Relaxed surfaces of InBr (Cmcm)

Miller indices refer to the conventional cell with roughly a = 4.3 Å, b = 12.1 Å, c = 4.6 Å. A slab's termination, or an adsorbate's site, needn't be the most stable one. Unless it was free, the lattice is the bulk crystal's, which may come from another functional.

A (201) slab (28 Br and 28 In atoms), relaxed in r2SCAN+rVV10:
56
Lattice="10.122 0 0 0 12.1292 0 0 0 28.3236" pbc="T T F"
In 9.127 1.331 7.244
Br 8.916 4.186 7.18
Br 1.805 1.823 8.115
In 1.763 4.865 8.095
Br 6.898 7.928 8.216
In 6.994 10.805 8.332
Br 4.879 4.217 9.137
Br 9.892 10.374 9.129
In 4.759 1.302 9.183
In 9.762 7.396 9.15
In 7.85 4.759 9.89
Br 7.958 1.745 10.11
Br 2.876 7.87 10.122
In 2.803 10.759 10.231
Br 0.892 4.27 10.999
In 5.898 7.326 10.996
In 0.877 1.287 11.124
Br 5.96 10.37 11.173
In 3.991 4.777 12.033
Br 3.945 1.767 12.075
Br 8.993 7.897 12.055
In 9.013 10.884 12.22
Br 6.927 4.192 13.136
In 1.986 7.285 13.059
Br 1.949 10.297 13.097
In 6.995 1.259 13.217
In 9.965 4.836 14.043
Br 10.012 1.878 14.126
Br 4.908 7.943 14.198
In 4.955 10.9 14.281
In 7.925 7.323 15.107
Br 2.849 4.232 15.227
Br 7.993 10.256 15.187
In 2.813 1.221 15.265
In 5.908 4.819 16.103
Br 0.853 7.831 16.248
Br 5.927 1.832 16.268
In 0.808 10.842 16.291
Br 8.96 4.306 17.151
In 3.922 7.351 17.2
In 9.022 1.261 17.327
Br 3.906 10.335 17.325
In 1.996 4.695 18.093
Br 1.922 1.805 18.201
Br 6.962 7.809 18.214
In 7.07 10.824 18.433
In 0.039 7.366 19.14
In 5.158 1.331 19.174
Br 5.028 4.31 19.195
Br 10.041 10.282 19.187
In 7.927 4.74 19.992
Br 8.023 1.863 20.107
Br 2.993 7.888 20.209
In 3.035 10.93 20.228
In 5.794 7.395 21.079
Br 6.004 10.251 21.143

A (101) slab (14 Br and 14 In atoms), relaxed in r2SCAN+rVV10:
28
Lattice="6.3601 0 0 0 12.1292 0 0 0 25.4675" pbc="T T F"
In 5.253 11.341 7.209
Br 2.585 10.212 7.339
Br 0.949 4.325 8.7
In 0.983 1.437 8.793
Br 4.092 1.807 8.836
In 3.923 4.88 8.886
Br 5.648 10.341 10.06
In 2.389 10.797 10.103
In 5.801 7.338 10.449
Br 2.459 7.912 10.487
Br 0.838 1.853 11.762
In 3.874 1.034 11.877
Br 4.008 4.213 11.948
In 0.867 4.778 11.953
In 2.522 7.351 13.515
Br 5.741 7.917 13.52
In 5.875 11.095 13.59
Br 2.551 10.276 13.705
Br 0.93 4.217 14.981
In 3.948 4.791 15.019
In 1 1.332 15.364
Br 4.101 1.788 15.408
In 5.826 7.249 16.582
Br 5.657 10.322 16.632
In 2.406 10.692 16.675
Br 2.44 7.804 16.767
Br 0.804 1.918 18.129
In 4.496 0.789 18.258

A (131) slab (12 Br and 12 In atoms), relaxed in r2SCAN+rVV10:
24
Lattice="6.3601 0 0 -1.6945 7.7151 0 0 0 27.8267" pbc="T T F"
Br 2.191 2.914 7.255
In 3.448 6.144 7.628
In -0.603 3.549 7.698
Br 0.575 6.679 8.315
Br 5.433 1.014 9.382
In 2.3 1.469 9.812
Br 3.709 4.962 10.47
In 0.667 4.38 10.555
Br 0.701 6.671 12.307
In 3.914 7.323 12.353
In 3.83 2.444 12.698
Br 0.798 2.834 13.338
Br 3.867 4.881 14.488
In 0.836 5.271 15.129
In 0.752 0.392 15.474
Br 3.964 1.044 15.519
In 3.999 3.335 17.272
Br 0.957 2.753 17.357
In 2.366 6.246 18.015
Br -0.768 6.701 18.444
Br 4.091 1.036 19.511
In 5.269 4.166 20.129
In 1.217 1.571 20.198
Br 2.474 4.801 20.572
